Relaxed crystal structures

Cr2CoB2 (Immm), relaxed in r2SCAN:
{"group": "Immm", "cell": {"a": 2.985, "b": 4.396, "c": 6.712}, "sites": [["Cr", "4i", 0, 0, 0.2988], ["Co", "2b", 0, 0.5, 0.5], ["B", "4g", 0, 0.3016, 0]]}

Cr2CoB2 (Immm), no spin, relaxed in r2SCAN:
{"group": "Immm", "cell": {"a": 3.006, "b": 4.342, "c": 6.588}, "sites": [["Cr", "4i", 0, 0, 0.3007], ["Co", "2b", 0, 0.5, 0.5], ["B", "4g", 0, 0.2994, 0]]}

Ta2CoB2 (Immm), relaxed in r2SCAN:
{"group": "Immm", "cell": {"a": 3.231, "b": 4.657, "c": 7.252}, "sites": [["Ta", "4i", 0, 0, 0.2923], ["Co", "2b", 0, 0.5, 0.5], ["B", "4g", 0, 0.2963, 0]]}

V2CoB2 (Immm), relaxed in r2SCAN:
{"group": "Immm", "cell": {"a": 3.061, "b": 4.418, "c": 6.795}, "sites": [["V", "4i", 0, 0, 0.2933], ["Co", "2b", 0, 0.5, 0.5], ["B", "4g", 0, 0.3008, 0]]}

Ta2CoC2 (Immm), relaxed in r2SCAN:
{"group": "Immm", "cell": {"a": 3.056, "b": 4.96, "c": 6.906}, "sites": [["Ta", "4i", 0, 0, 0.3045], ["Co", "2b", 0, 0.5, 0.5], ["C", "4g", 0, 0.2598, 0]]}

Sc2CoC2 (Immm), no spin, relaxed in r2SCAN:
{"group": "Immm", "cell": {"a": 3.278, "b": 4.444, "c": 7.419}, "sites": [["Sc", "4i", 0, 0, 0.2915], ["Co", "2b", 0, 0.5, 0.5], ["C", "4g", 0, 0.3213, 0]]}

CoBe2B2 (Immm), relaxed in r2SCAN:
{"group": "Immm", "cell": {"a": 3.094, "b": 4.382, "c": 5.468}, "sites": [["Be", "4i", 0, 0, 0.3086], ["Co", "2b", 0, 0.5, 0.5], ["B", "4g", 0, 0.3114, 0]]}

W2CoBe2 (Immm), relaxed in r2SCAN:
{"group": "Immm", "cell": {"a": 3.234, "b": 4.665, "c": 7.327}, "sites": [["W", "4i", 0, 0, 0.2892], ["Co", "2b", 0, 0.5, 0.5], ["Be", "4g", 0, 0.28, 0]]}
